Relaxed structures from a DFT study of interstitial Cu at the coherent twin boundary on (111) in CdTe (F-43m)

They can include metastable forms and reference structures, such as a clean host or a free molecule. Learned potentials proposed many of the starting structures, and made any amorphous part.

A guest at one site (Cd120CuTe120, charge +1), relaxed in r2SCAN:
241
Lattice="13.9106 -8.0313 0 0 16.0625 0 0 0 37.8799" pbc="T T T"
Te 11.591 -4.027 2.82
Te 4.637 -0.056 2.819
Te 9.282 -0.01 2.816
Te 2.311 4.011 2.839
Te 6.962 4.011 2.839
Te 11.594 4.005 2.82
Te 0.004 8.018 2.821
Te 4.637 8.028 2.811
Te 9.27 8.018 2.821
Te 13.902 8.021 2.816
Te 2.314 12.026 2.814
Te 6.959 12.026 2.814
Cd 4.637 2.629 3.617
Cd 6.982 -1.367 3.746
Cd 2.292 14.696 3.746
Cd 13.899 -5.373 3.756
Cd 11.598 -1.351 3.756
Cd 9.285 2.659 3.756
Cd 13.908 2.662 3.76
Cd 2.328 6.701 3.764
Cd 6.946 6.701 3.764
Cd 11.586 6.68 3.756
Cd 4.637 10.702 3.757
Cd 9.277 10.693 3.76
Te 9.276 -5.357 6.606
Te 13.891 -5.337 6.608
Te 6.962 -1.368 6.594
Te 11.59 -1.338 6.602
Te 4.638 2.706 6.614
Te 9.294 2.694 6.608
Te 13.909 2.674 6.606
Te 2.321 6.703 6.61
Te 6.953 6.703 6.61
Te 11.594 6.693 6.602
Te 4.637 10.701 6.602
Te 2.312 14.694 6.595
Cd 2.246 1.298 7.483
Cd 7.029 1.298 7.483
Cd 4.637 13.37 7.549
Cd 9.29 -2.688 7.566
Cd 11.603 1.33 7.562
Cd 13.895 5.343 7.566
Cd 0.003 5.378 7.555
Cd 4.637 5.409 7.588
Cd 9.271 5.378 7.555
Cd 2.317 9.381 7.565
Cd 6.957 9.381 7.565
Cd 11.582 9.361 7.562
Cu 4.637 1.794 9.054
Te 11.621 -6.68 10.405
Te 9.271 -2.657 10.408
Te 2.395 1.33 10.397
Te 6.879 1.33 10.397
Te 11.564 1.351 10.405
Te 0.005 5.398 10.398
Te 4.637 5.413 10.437
Te 9.269 5.398 10.398
Te 2.302 9.396 10.408
Te 6.972 9.396 10.408
Te 0.003 13.405 10.408
Te 4.637 13.358 10.39
Cd 13.906 -5.288 11.34
Cd 9.279 2.744 11.34
Cd 9.296 -5.336 11.365
Cd 6.928 -1.38 11.375
Cd 11.582 -1.322 11.376
Cd 13.888 2.695 11.365
Cd 2.302 6.741 11.391
Cd 6.971 6.741 11.391
Cd 11.602 6.709 11.376
Cd 4.637 10.689 11.376
Cd 2.346 14.682 11.375
Cd 4.637 2.832 11.579
Te 9.284 -5.349 14.196
Te 6.96 -1.341 14.198
Te 11.599 -1.339 14.202
Te 0.02 2.669 14.17
Te 9.254 2.669 14.17
Te 13.901 2.682 14.196
Te 2.317 6.706 14.215
Te 6.957 6.706 14.215
Te 11.585 6.692 14.202
Te 4.637 10.712 14.203
Te 2.314 14.721 14.198
Te 4.637 2.68 14.327
Cd 11.609 -4.022 15.143
Cd 11.576 4.01 15.144
Cd 4.637 -0.049 15.179
Cd 9.281 -0.004 15.154
Cd 13.906 0.013 15.166
Cd 2.283 4.045 15.191
Cd 6.991 4.045 15.191
Cd 4.637 8.043 15.173
Cd 9.279 8.044 15.166
Cd 13.904 8.027 15.154
Cd 2.312 12.041 15.157
Cd 6.962 12.041 15.157
Te 6.957 -4.015 17.986
Te 11.6 -4.016 17.975
Te -0.001 0.002 17.982
Te 4.637 -0.005 18.003
Te 9.275 0.002 17.982
Te 13.908 0.005 17.994
Te 2.312 4.02 18.012
Te 6.962 4.02 18.012
Te 11.585 4.016 17.976
Te 4.637 8.035 17.999
Te 9.276 8.036 17.994
Te 2.317 12.048 17.986
Cd 11.595 -6.688 18.942
Cd 9.28 -2.679 18.931
Cd 2.314 1.335 18.946
Cd 6.96 1.335 18.946
Cd 11.589 1.344 18.943
Cd 4.637 5.36 18.95
Cd 13.905 5.353 18.931
Cd 2.316 9.374 18.947
Cd 6.958 9.374 18.947
Cd 4.637 13.377 18.948
Cd 13.901 -2.669 18.954
Cd 9.283 5.363 18.954
Te 11.594 -6.692 21.774
Te 9.275 -2.678 21.765
Te 13.907 -2.676 21.782
Te 2.318 1.336 21.777
Te 6.956 1.336 21.777
Te 11.59 1.34 21.774
Te 4.637 5.353 21.78
Te 9.277 5.356 21.782
Te 13.909 5.353 21.765
Te 2.317 9.37 21.778
Te 6.956 9.37 21.778
Te 4.637 13.382 21.778
Cd 9.276 -5.353 22.722
Cd 6.958 -1.343 22.721
Cd 11.587 -1.337 22.725
Cd 0 2.677 22.726
Cd 4.637 2.675 22.724
Cd 9.273 2.677 22.726
Cd 13.908 2.679 22.722
Cd 2.318 6.693 22.726
Cd 6.956 6.693 22.726
Cd 11.597 6.695 22.725
Cd 4.637 10.705 22.727
Cd 2.316 14.72 22.721
Te 9.275 -5.356 25.557
Te 6.956 -1.342 25.556
Te 11.59 -1.34 25.559
Te 0 2.674 25.56
Te 4.637 2.673 25.559
Te 9.273 2.674 25.56
Te 2.318 6.69 25.56
Te 6.955 6.69 25.56
Te 11.594 6.691 25.559
Te -0.001 10.706 25.557
Te 4.637 10.705 25.561
Te 2.317 14.72 25.556
Cd 11.592 -4.018 26.507
Cd 4.637 -0.005 26.505
Cd 9.272 -0.003 26.51
Cd 2.319 4.012 26.508
Cd 6.955 4.012 26.508
Cd 11.591 4.013 26.508
Cd -0.001 8.029 26.507
Cd 4.637 8.027 26.509
Cd 9.274 8.029 26.507
Cd 2.317 12.044 26.507
Cd 6.956 12.044 26.507
Cd 0.001 16.06 26.51
Te 11.593 -4.021 29.351
Te 4.637 -0.006 29.35
Te 9.274 -0.005 29.353
Te 2.319 4.01 29.352
Te 6.955 4.01 29.352
Te 11.591 4.011 29.351
Te 0.001 8.026 29.351
Te 4.637 8.025 29.353
Te 9.273 8.026 29.351
Te 2.318 12.043 29.351
Te 6.956 12.043 29.351
Te -0.001 16.057 29.353
Cd 6.955 -1.343 30.293
Cd 11.593 -1.344 30.293
Cd 0 2.672 30.294
Cd 4.637 2.671 30.293
Cd 9.273 2.672 30.294
Cd 2.318 6.687 30.293
Cd 6.955 6.687 30.293
Cd 11.591 6.687 30.293
Cd 0 10.704 30.29
Cd 4.637 10.704 30.289
Cd 9.274 10.704 30.29
Cd 2.319 14.72 30.293
Te 6.956 -1.344 33.135
Te 11.595 -1.347 33.135
Te 0 2.669 33.136
Te 4.637 2.669 33.136
Te 9.274 2.669 33.136
Te 2.319 6.683 33.135
Te 6.954 6.683 33.135
Te 11.589 6.684 33.135
Te 0 10.702 33.132
Te 4.637 10.701 33.131
Te 9.274 10.702 33.132
Te 2.318 14.718 33.135
Cd 9.275 -2.684 34.068
Cd 2.319 1.332 34.074
Cd 6.955 1.332 34.074
Cd 11.594 1.331 34.069
Cd 0.002 5.345 34.073
Cd 4.637 5.345 34.074
Cd 9.272 5.345 34.073
Cd 2.318 9.362 34.066
Cd 6.956 9.362 34.066
Cd 11.591 9.362 34.069
Cd -0.001 13.378 34.068
Cd 4.637 13.377 34.066
Te 9.275 -2.686 36.915
Te 2.319 1.331 36.923
Te 6.955 1.331 36.923
Te 11.595 1.329 36.916
Te 0.002 5.343 36.921
Te 4.637 5.342 36.923
Te 9.272 5.343 36.921
Te 13.909 5.345 36.915
Te 2.317 9.359 36.911
Te 6.956 9.359 36.912
Te 11.589 9.36 36.916
Te 4.637 13.371 36.913
Cd 4.637 -0.017 37.84
Cd 9.277 -0.009 37.845
Cd 4.637 8.024 37.842
Cd 13.908 8.022 37.845
Cd 2.316 12.035 37.845
Cd 6.958 12.035 37.845
Cd 11.592 -4.026 37.851
Cd 2.318 4.008 37.859
Cd 6.956 4.008 37.859
Cd 11.593 4.005 37.851
Cd 0.002 8.022 37.852
Cd 9.272 8.022 37.852

A guest at one site (Cd120CuTe120, charge +1), relaxed in r2SCAN:
241
Lattice="13.9106 -8.0313 0 0 16.0625 0 0 0 37.8799" pbc="T T T"
Cd 13.857 8.001 0.011
Cu 3.199 1.847 1.521
Te 11.569 -4.017 2.831
Te 4.58 0.006 2.822
Te 9.287 0.021 2.81
Te 13.906 -0.027 2.82
Te 2.295 3.964 2.822
Te 6.971 4.025 2.826
Te 11.594 4.006 2.829
Te 4.661 8.033 2.81
Te 9.266 8.038 2.829
Te 13.876 8.011 2.842
Te 2.305 12.028 2.831
Te 6.929 12.057 2.82
Cd 13.844 -5.388 3.808
Cd 7.041 -1.354 3.795
Cd 11.582 -1.348 3.797
Cd 9.284 2.686 3.803
Cd 13.9 2.653 3.79
Cd 6.967 6.698 3.803
Cd 11.553 6.671 3.804
Cd 2.347 6.775 3.795
Cd 4.624 10.705 3.796
Cd 9.247 10.712 3.79
Cd 2.256 14.684 3.808
Cd 4.706 2.717 3.862
Te 13.889 -5.363 6.628
Te 6.92 -1.336 6.611
Te 11.568 -1.341 6.622
Te 9.263 2.673 6.628
Te 13.899 2.661 6.619
Te 2.303 6.661 6.611
Te 6.946 6.686 6.627
Te 11.576 6.684 6.63
Te 4.622 10.689 6.622
Te 9.254 10.707 6.619
Te 2.3 14.71 6.628
Te 4.616 2.666 6.654
Cd 9.245 -2.68 7.576
Cd 13.878 -2.685 7.583
Cd 2.284 1.319 7.592
Cd 6.955 1.335 7.593
Cd 11.581 1.334 7.589
Cd 9.262 5.348 7.596
Cd 13.89 5.336 7.587
Cd 4.633 5.356 7.593
Cd 2.302 9.347 7.576
Cd 6.945 9.363 7.589
Cd 11.566 9.362 7.586
Cd 4.614 13.362 7.583
Te 9.258 -2.681 10.411
Te 13.899 -2.683 10.415
Te 2.306 1.332 10.422
Te 6.945 1.331 10.423
Te 11.581 1.332 10.421
Te 4.625 5.349 10.423
Te 9.261 5.347 10.427
Te 13.898 5.346 10.419
Te 2.307 9.359 10.411
Te 6.944 9.364 10.421
Te 11.578 9.364 10.419
Te 4.626 13.378 10.415
Cd 13.896 -5.359 11.372
Cd 6.943 -1.347 11.376
Cd 11.578 -1.346 11.369
Cd 4.625 2.671 11.374
Cd 9.264 2.67 11.378
Cd 13.901 2.668 11.372
Cd 2.305 6.687 11.376
Cd 6.944 6.688 11.378
Cd 11.581 6.687 11.375
Cd 4.623 10.7 11.369
Cd 9.261 10.706 11.372
Cd 2.306 14.715 11.372
Te 13.902 -5.358 14.203
Te 6.946 -1.344 14.205
Te 11.583 -1.344 14.201
Te 4.628 2.673 14.204
Te 9.265 2.672 14.207
Te 13.903 2.672 14.202
Te 2.309 6.688 14.205
Te 6.946 6.689 14.207
Te 11.584 6.689 14.205
Te 4.627 10.704 14.201
Te 9.265 10.705 14.203
Te 2.31 14.719 14.203
Cd 11.583 -4.02 15.153
Cd 4.628 -0.005 15.153
Cd 9.266 -0.006 15.153
Cd 13.9 -0.005 15.152
Cd 2.31 4.011 15.153
Cd 6.947 4.011 15.154
Cd 11.585 4.011 15.152
Cd 4.627 8.028 15.153
Cd 9.266 8.028 15.152
Cd 13.903 8.027 15.152
Cd 2.31 12.042 15.153
Cd 6.945 12.041 15.152
Te 11.586 -4.018 17.988
Te 4.631 -0.003 17.988
Te 9.268 -0.003 17.988
Te 13.905 -0.003 17.987
Te 2.313 4.013 17.988
Te 6.95 4.013 17.989
Te 11.588 4.013 17.988
Te 4.631 8.029 17.988
Te 9.269 8.029 17.988
Te 13.906 8.029 17.988
Te 2.313 12.044 17.988
Te 6.949 12.044 17.987
Cd 9.268 -2.68 18.933
Cd 13.905 -2.68 18.933
Cd 2.313 1.336 18.933
Cd 6.95 1.336 18.933
Cd 11.587 1.336 18.933
Cd 4.631 5.352 18.933
Cd 9.27 5.352 18.932
Cd 13.906 5.352 18.932
Cd 2.313 9.367 18.933
Cd 6.95 9.367 18.933
Cd 11.587 9.367 18.932
Cd 4.631 13.383 18.933
Te 11.591 -6.693 21.771
Te 9.271 -2.677 21.772
Te 13.908 -2.678 21.772
Te 2.317 1.338 21.773
Te 6.953 1.338 21.772
Te 11.591 1.337 21.772
Te 4.635 5.353 21.772
Te 9.273 5.354 21.771
Te 2.317 9.368 21.772
Te 6.953 9.37 21.772
Te -0.001 13.385 21.771
Te 4.634 13.385 21.772
Cd 9.273 -5.354 22.712
Cd 13.909 -5.355 22.713
Cd 2.316 -1.339 22.713
Cd 6.952 -1.339 22.713
Cd 11.59 -1.34 22.712
Cd 4.635 2.676 22.714
Cd 9.272 2.677 22.71
Cd 2.316 6.691 22.713
Cd 6.954 6.692 22.71
Cd 11.592 6.693 22.712
Cd -0.001 10.708 22.712
Cd 4.634 10.708 22.712
Te 9.277 -5.351 25.555
Te 2.319 -1.336 25.556
Te 6.954 -1.337 25.556
Te 11.594 -1.339 25.555
Te 0.002 2.677 25.556
Te 4.638 2.678 25.557
Te 9.275 2.678 25.553
Te 2.319 6.692 25.556
Te 6.957 6.694 25.553
Te 11.596 6.695 25.555
Te 0.004 10.711 25.555
Te 4.637 10.711 25.555
Cd 6.957 -4.015 26.493
Cd 11.597 -4.016 26.5
Cd 0.003 0.002 26.501
Cd 4.637 0.002 26.5
Cd 9.275 0.001 26.492
Cd 2.319 4.015 26.5
Cd 6.957 4.017 26.493
Cd 11.594 4.017 26.491
Cd 0.001 8.033 26.493
Cd 4.638 8.033 26.492
Cd 9.275 8.033 26.491
Cd 2.32 12.051 26.5
Te 6.962 -4.014 29.345
Te 9.279 0.002 29.344
Te 6.962 4.02 29.346
Te 11.598 4.019 29.343
Te 0.004 8.037 29.345
Te 4.641 8.035 29.344
Te 9.279 8.035 29.342
Te 11.604 -4.015 29.353
Te 0.006 0.004 29.356
Te 4.639 0.003 29.354
Te 2.322 4.017 29.354
Te 2.325 12.057 29.353
Cd 9.281 -5.352 30.278
Cd 2.322 -1.332 30.297
Cd 6.962 -1.337 30.276
Cd 11.598 -1.334 30.278
Cd 0.007 2.677 30.297
Cd 4.645 2.682 30.276
Cd 9.281 2.68 30.276
Cd 2.323 6.699 30.276
Cd 6.961 6.698 30.276
Cd 11.594 6.694 30.278
Cd 0.005 10.714 30.278
Cd 4.643 10.712 30.278
Te 9.287 -5.35 33.126
Te 6.966 -1.34 33.126
Te 11.598 -1.331 33.126
Te 4.677 2.701 33.135
Te 9.29 2.683 33.125
Te 2.322 6.704 33.126
Te 6.969 6.705 33.125
Te 11.592 6.693 33.127
Te 0.009 10.718 33.126
Te 4.646 10.71 33.126
Te 2.323 -1.333 33.156
Te 0.007 2.679 33.156
Cd 2.361 1.363 33.984
Cd 4.654 -2.679 34.059
Cd 9.286 -2.677 34.064
Cd 6.988 1.331 34.056
Cd 11.607 1.345 34.064
Cd 0.006 5.37 34.058
Cd 4.646 5.387 34.056
Cd 9.276 5.356 34.071
Cd 13.901 5.357 34.072
Cd 2.324 9.382 34.064
Cd 6.968 9.38 34.064
Cd 11.589 9.361 34.072
Te 9.275 -2.678 36.911
Te 13.878 -2.668 36.91
Te 6.981 1.347 36.907
Te 11.6 1.344 36.91
Te 13.902 5.348 36.918
Te 4.657 5.373 36.907
Te 9.272 5.354 36.917
Te 2.318 9.373 36.911
Te 6.964 9.375 36.91
Te 11.583 9.366 36.918
Te 4.628 13.354 36.91
Te 2.306 1.332 36.97
Cd 4.717 -0.058 37.801
Cd 9.296 -0.007 37.848
Cd 2.308 4.115 37.801
Cd 4.641 8.055 37.847
Cd 6.967 -4.018 37.859
Cd 11.574 -4.03 37.875
Cd 6.961 4.02 37.866
Cd 11.583 4.013 37.87
Cd 0.003 8.043 37.859
Cd 9.267 8.025 37.87
Cd 2.297 12.04 37.875

A guest at one site (Cd120CuTe120, charge +1), relaxed in r2SCAN:
241
Lattice="13.9106 -8.0313 0 0 16.0625 0 0 0 37.8799" pbc="T T T"
Te 11.582 -4.023 2.824
Te 4.626 -0.005 2.828
Te 9.264 -0.006 2.825
Te 13.903 -0.008 2.826
Te 2.309 4.009 2.828
Te 6.943 4.009 2.828
Te 11.579 4.008 2.825
Te 4.627 8.025 2.825
Te 9.26 8.024 2.825
Te 13.9 8.025 2.824
Te 2.307 12.041 2.824
Te 6.945 12.044 2.826
Cd 13.899 -5.361 3.761
Cd 6.945 -1.342 3.765
Cd 11.582 -1.345 3.758
Cd 4.626 2.671 3.767
Cd 9.261 2.669 3.765
Cd 13.899 2.67 3.758
Cd 2.311 6.686 3.765
Cd 6.942 6.685 3.765
Cd 11.58 6.686 3.757
Cd 4.626 10.703 3.758
Cd 9.262 10.702 3.758
Cd 2.307 14.718 3.761
Te 13.895 -5.362 6.608
Te 6.943 -1.341 6.613
Te 11.578 -1.346 6.604
Te 4.622 2.669 6.619
Te 9.255 2.668 6.613
Te 13.896 2.667 6.604
Te 2.31 6.683 6.613
Te 6.938 6.681 6.613
Te 11.578 6.685 6.603
Te 4.623 10.7 6.605
Te 9.258 10.7 6.604
Te 2.304 14.714 6.608
Cd 9.261 -2.686 7.542
Cd 13.897 -2.683 7.54
Cd 2.301 1.328 7.541
Cd 11.577 1.33 7.542
Cd 9.262 5.347 7.542
Cd 13.894 5.344 7.541
Cd 2.304 9.363 7.542
Cd 6.941 9.361 7.542
Cd 11.575 9.361 7.541
Cd 4.625 13.376 7.54
Cd 6.939 1.332 7.562
Cd 4.623 5.343 7.562
Te 9.259 -2.689 10.396
Te 13.891 -2.681 10.397
Te 2.268 1.309 10.406
Te 6.94 1.331 10.427
Te 11.57 1.329 10.396
Te 4.623 5.344 10.427
Te 9.264 5.349 10.398
Te 13.887 5.337 10.395
Te 2.301 9.363 10.396
Te 6.936 9.356 10.396
Te 11.566 9.358 10.395
Te 4.624 13.37 10.397
Cd 13.868 -5.351 11.327
Cd 6.94 -1.36 11.329
Cd 11.571 -1.344 11.335
Cd 4.584 2.647 11.253
Cd 9.268 2.681 11.343
Cd 13.889 2.662 11.334
Cd 2.293 6.69 11.329
Cd 6.956 6.686 11.343
Cd 11.581 6.686 11.342
Cd 4.621 10.693 11.335
Cd 9.249 10.697 11.334
Cd 2.3 14.686 11.327
Te 13.875 -5.368 14.177
Te 6.978 -1.353 14.18
Te 11.581 -1.342 14.181
Te 4.64 2.679 14.239
Te 9.274 2.676 14.188
Te 13.893 2.667 14.18
Te 2.317 6.72 14.18
Te 6.954 6.694 14.188
Te 11.584 6.688 14.188
Te 4.628 10.701 14.181
Te 9.256 10.698 14.18
Te 2.289 14.701 14.177
Cd 11.56 -4.013 15.118
Cd 4.638 -0.104 15.07
Cd 9.282 0.01 15.146
Cd 13.89 -0.003 15.129
Cd 11.59 4.017 15.141
Cd 2.229 4.069 15.07
Cd 4.649 8.034 15.146
Cd 9.273 8.029 15.141
Cd 13.895 8.022 15.136
Cd 2.304 12.018 15.118
Cd 6.942 12.031 15.129
Cd 6.999 4.041 15.16
Cu 3.747 2.164 16.67
Te 6.951 -3.993 17.97
Te 11.569 -4.041 17.96
Te 4.651 0.048 17.971
Te 9.288 -0.003 17.981
Te 2.367 4.005 17.971
Te 6.981 4.031 17.992
Te 11.591 4.004 17.979
Te 0.017 8.016 17.97
Te 4.641 8.045 17.981
Te 9.263 8.037 17.979
Te 13.885 8.017 17.977
Te 2.284 12.04 17.96
Cd 9.274 -2.673 18.947
Cd 13.816 -2.667 18.944
Cd 11.61 1.33 18.94
Cd 2.322 9.368 18.947
Cd 6.956 9.39 18.94
Cd 4.598 13.299 18.944
Cd 2.24 1.294 19.012
Cd 7.012 1.368 18.958
Cd 13.889 5.345 18.953
Cd 4.691 5.389 18.958
Cd 9.303 5.371 18.954
Cd 11.573 9.357 18.954
Te 11.594 -6.693 21.779
Te 4.643 -2.65 21.76
Te 9.289 -2.679 21.772
Te 2.33 1.346 21.804
Te 6.969 1.343 21.778
Te 11.603 1.335 21.77
Te 0.026 5.346 21.76
Te 4.647 5.364 21.778
Te 9.281 5.358 21.781
Te 2.324 9.385 21.772
Te 6.958 9.381 21.77
Te 0 13.387 21.779
Cd 9.276 -5.354 22.735
Cd 13.902 -5.355 22.739
Cd 6.979 -1.336 22.728
Cd 11.612 -1.341 22.722
Cd 4.663 2.692 22.736
Cd 9.292 2.681 22.732
Cd 2.332 6.712 22.728
Cd 6.967 6.707 22.732
Cd 11.595 6.695 22.742
Cd 0.001 10.71 22.735
Cd 4.644 10.727 22.722
Cd 2.313 14.718 22.739
Te 9.276 -5.353 25.563
Te 2.322 -1.337 25.564
Te 6.959 -1.338 25.555
Te 11.6 -1.341 25.552
Te 0.003 2.68 25.564
Te 4.642 2.68 25.562
Te 9.278 2.678 25.56
Te 2.32 6.696 25.555
Te 6.958 6.697 25.56
Te 11.595 6.695 25.568
Te 0.002 10.71 25.563
Te 4.639 10.716 25.552
Cd 6.957 -4.015 26.518
Cd 11.593 -4.014 26.52
Cd 0.003 0.002 26.522
Cd 4.643 0.001 26.517
Cd 9.281 -0.002 26.511
Cd 2.323 4.02 26.517
Cd 6.962 4.019 26.518
Cd 11.595 4.016 26.522
Cd 0.002 8.033 26.518
Cd 4.639 8.038 26.511
Cd 9.275 8.034 26.522
Cd 2.321 12.047 26.52
Te 9.275 -0.001 29.349
Te 4.636 8.033 29.349
Te 6.954 -4.015 29.353
Te 11.592 -4.015 29.355
Te 0.001 0 29.357
Te 4.638 0 29.353
Te 2.319 4.016 29.353
Te 6.956 4.016 29.354
Te 11.592 4.015 29.357
Te 0 8.031 29.353
Te 9.273 8.032 29.357
Te 2.318 12.047 29.355
Cd 9.273 -5.354 30.304
Cd 2.32 -1.338 30.305
Cd 6.957 -1.338 30.302
Cd 11.592 -1.338 30.304
Cd 0.001 2.678 30.304
Cd 4.637 2.678 30.302
Cd 9.273 2.675 30.303
Cd 2.32 6.694 30.302
Cd 6.953 6.694 30.303
Cd 11.592 6.693 30.305
Cd 0 10.707 30.304
Cd 4.637 10.708 30.304
Te 13.907 -5.356 33.139
Te 6.952 -1.34 33.137
Te 11.589 -1.34 33.138
Te 4.633 2.675 33.137
Te 9.27 2.674 33.138
Te 13.907 2.675 33.139
Te 2.315 6.691 33.137
Te 6.951 6.691 33.138
Te 11.588 6.69 33.139
Te 4.634 10.706 33.138
Te 9.27 10.707 33.139
Te 2.315 14.722 33.139
Cd 9.27 -2.679 34.083
Cd 13.908 -2.679 34.082
Cd 2.315 1.337 34.083
Cd 6.951 1.336 34.083
Cd 11.588 1.336 34.083
Cd 4.633 5.352 34.083
Cd 9.269 5.351 34.082
Cd 13.907 5.352 34.083
Cd 2.315 9.367 34.083
Cd 6.952 9.368 34.083
Cd 11.588 9.368 34.083
Cd 4.634 13.384 34.082
Te 9.267 -2.681 36.922
Te 13.905 -2.682 36.922
Te 2.312 1.335 36.922
Te 6.948 1.334 36.922
Te 11.586 1.334 36.922
Te 4.63 5.35 36.922
Te 9.265 5.349 36.921
Te 13.902 5.349 36.922
Te 2.312 9.366 36.922
Te 6.948 9.367 36.922
Te 11.584 9.365 36.922
Te 4.63 13.383 36.922
Cd 11.586 -4.02 37.861
Cd 4.63 -0.004 37.864
Cd 9.267 -0.004 37.862
Cd 13.905 -0.005 37.863
Cd 2.312 4.011 37.864
Cd 6.947 4.011 37.864
Cd 11.583 4.011 37.862
Cd 4.63 8.027 37.862
Cd 9.265 8.026 37.862
Cd 13.903 8.027 37.861
Cd 2.311 12.043 37.861
Cd 6.948 12.044 37.863
